Relaxed point defects in Zr2Zn2Al (Cmmm)

Each is one defect in a periodic cell, named by the atoms that it adds and removes. Nearby atoms may have rearranged, and its site needn't be the most stable one. Unless it was free, the lattice is the bulk crystal's, which may come from another functional.

One Zr vacancy (Al12Zn24Zr23), relaxed in r2SCAN:
59
Lattice="6.3809 -6.6192 -6.3252 6.3809 -6.6192 6.3252 0 -13.2384 -25.3007" pbc="T T T"
Zr 6.381 -18.309 -28.514
Zn 4.262 -17.223 -26.848
Zr 6.381 -18.327 -25.301
Zn 10.649 -23.86 -23.81
Zn 4.262 -17.223 -23.753
Zn 6.381 -15.896 -23.772
Al 8.503 -19.863 -23.702
Zr 6.381 -18.309 -22.088
Zr 4.302 -14.832 -22.111
Al 8.526 -19.867 -20.624
Al 2.122 -13.243 -20.574
Zn 4.268 -17.241 -20.466
Zn 6.381 -15.917 -20.467
Zr 10.611 -21.386 -18.975
Zr 4.215 -14.762 -18.975
Zn 8.494 -17.241 -17.485
Zn 6.381 -15.917 -17.484
Al 6.381 -13.226 -17.415
Zn 2.118 -10.604 -17.428
Al 8.526 -19.867 -17.327
Zr 10.596 -18.314 -15.825
Zr 4.302 -14.832 -15.84
Zr 4.215 -11.695 -15.801
Al 6.381 -13.253 -14.27
Zn 8.499 -17.223 -14.198
Zn 6.381 -15.896 -14.179
Zn 2.113 -10.622 -14.141
Zr 10.631 -18.302 -12.65
Zr 8.532 -14.767 -12.65
Zr 4.325 -11.689 -12.65
Zr 2.165 -8.142 -12.65
Zn 10.635 -15.879 -11.074
Zn 4.257 -9.269 -11.07
Al 6.381 -13.253 -11.031
Zn 6.381 -10.596 -10.987
Zr 8.46 -14.832 -9.46
Zr 8.547 -11.695 -9.5
Zr 2.079 -8.213 -9.515
Al 4.236 -6.629 -7.974
Zn 10.638 -15.888 -7.905
Al 6.381 -13.226 -7.886
Zn 6.381 -10.581 -7.925
Zn 4.254 -9.26 -7.901
Zr 8.512 -11.683 -6.325
Zr 6.381 -8.064 -6.325
Zr 2.056 -5.07 -6.325
Al 10.64 -13.243 -4.727
Zn 6.381 -10.581 -4.726
Zn 8.508 -9.26 -4.749
Al 4.236 -6.629 -4.677
Zr 8.547 -11.695 -3.15
Zr 6.381 -8.154 -3.166
Zn 6.381 -10.596 -1.663
Zn 8.505 -9.269 -1.58
Al 4.259 -6.624 -1.598
Zn 2.127 -2.641 -1.576
Zr 6.381 -8.2 0
Zn 8.505 -9.269 1.58
Zr 6.381 -8.154 3.166

One Zn vacancy (Al12Zn23Zr24), relaxed in r2SCAN:
59
Lattice="6.3809 -6.6192 -6.3252 6.3809 -6.6192 6.3252 0 -13.2384 -25.3007" pbc="T T T"
Zr 6.381 -18.245 -28.475
Zn 4.258 -17.211 -26.867
Zr 6.381 -18.329 -25.295
Zn 10.657 -23.825 -23.719
Al 8.534 -19.869 -23.719
Zn 4.251 -17.215 -23.719
Zn 6.381 -15.877 -23.719
Zr 6.381 -18.329 -22.143
Zr 4.232 -14.778 -22.135
Zn 6.381 -15.878 -20.692
Al 8.512 -19.862 -20.577
Zn 4.258 -17.211 -20.572
Al 2.131 -13.243 -20.537
Zr 10.613 -21.397 -18.979
Zr 6.381 -18.245 -18.964
Zr 4.321 -14.826 -18.951
Al 8.497 -19.847 -17.394
Zn 8.486 -17.206 -17.394
Al 6.381 -13.212 -17.394
Zn 2.13 -10.596 -17.394
Zr 10.619 -18.293 -15.816
Zr 4.321 -14.826 -15.838
Zr 8.44 -14.826 -15.838
Zr 4.257 -11.683 -15.806
Zn 8.503 -17.211 -14.217
Al 6.381 -13.231 -14.198
Zn 2.123 -10.592 -14.247
Zn 6.381 -15.878 -14.096
Zr 10.638 -18.302 -12.658
Zr 8.53 -14.778 -12.654
Zr 4.239 -11.673 -12.648
Zr 2.06 -8.207 -12.626
Zn 10.641 -15.877 -11.069
Al 6.381 -13.234 -11.069
Zn 6.381 -10.598 -11.069
Zn 4.235 -9.257 -11.069
Zr 8.53 -14.778 -9.484
Zr 8.523 -11.673 -9.491
Zn 10.629 -15.872 -7.887
Al 6.381 -13.231 -7.94
Zn 6.381 -10.59 -7.908
Zn 4.248 -9.253 -7.926
Al 4.25 -6.623 -7.926
Zr 8.505 -11.683 -6.333
Zr 6.381 -8.155 -6.334
Zr 2.142 -5.054 -6.322
Al 10.609 -13.249 -4.744
Zn 6.381 -10.586 -4.744
Zn 8.502 -9.257 -4.744
Al 4.265 -6.608 -4.744
Zr 8.505 -11.683 -3.155
Zr 6.381 -8.155 -3.154
Zn 6.381 -10.59 -1.58
Zn 8.514 -9.253 -1.562
Al 4.25 -6.623 -1.561
Zn 2.133 -2.633 -1.601
Zr 6.381 -8.185 0.01
Zn 8.527 -9.257 1.581
Zr 6.381 -8.185 3.152

One Al vacancy (Al11Zn24Zr24), relaxed in r2SCAN:
59
Lattice="6.3809 -6.6192 -6.3252 6.3809 -6.6192 6.3252 0 -13.2384 -25.3007" pbc="T T T"
Zn 4.261 -17.227 -26.904
Zr 6.355 -18.322 -25.303
Zn 10.658 -23.845 -23.72
Al 8.508 -19.863 -23.72
Zn 4.248 -17.222 -23.72
Zn 6.369 -15.877 -23.72
Zr 0.083 -11.647 -22.162
Zr 6.355 -18.322 -22.136
Zr 4.221 -14.784 -22.135
Al 8.508 -19.864 -20.615
Zn 6.379 -15.883 -20.587
Zn 4.261 -17.227 -20.536
Al 2.127 -13.244 -20.5
Zr 10.602 -21.404 -18.98
Zr 6.464 -18.266 -18.953
Zr 4.274 -14.802 -18.972
Zn 8.508 -19.916 -17.395
Zn 6.401 -15.894 -17.395
Al 6.393 -13.254 -17.395
Zn 2.127 -10.594 -17.395
Zr 10.552 -18.266 -15.836
Zr 4.274 -14.802 -15.817
Zr 4.28 -11.703 -15.811
Zn 2.127 -10.595 -14.384
Zn 6.379 -15.883 -14.202
Al 6.371 -13.234 -14.2
Zn 8.508 -17.214 -14.08
Zr 10.661 -18.322 -12.653
Zr 8.508 -14.762 -12.642
Zr 4.171 -11.647 -12.628
Zr 2.127 -8.245 -12.641
Zn 10.647 -15.877 -11.069
Al 6.338 -13.229 -11.069
Zn 6.358 -10.606 -11.069
Zn 4.234 -9.275 -11.069
Zr 8.508 -14.762 -9.497
Zr 8.508 -11.679 -9.503
Zr 2.127 -8.245 -9.497
Zn 10.637 -15.883 -7.937
Al 6.371 -13.234 -7.939
Zn 6.374 -10.607 -7.928
Zn 4.256 -9.263 -7.877
Al 4.264 -6.615 -7.875
Zr 8.508 -11.715 -6.337
Zr 6.414 -8.165 -6.329
Zr 2.127 -5.06 -6.311
Al 10.623 -13.254 -4.744
Zn 6.387 -10.603 -4.744
Zn 8.508 -9.293 -4.744
Al 4.297 -6.61 -4.744
Zr 8.508 -11.715 -3.151
Zr 6.414 -8.165 -3.159
Zn 6.374 -10.607 -1.56
Zn 8.508 -9.273 -1.568
Al 4.264 -6.615 -1.613
Zn 2.127 -2.653 -1.595
Zr 6.361 -8.183 0.003
Zn 8.508 -9.262 1.581
Zr 6.361 -8.183 3.159
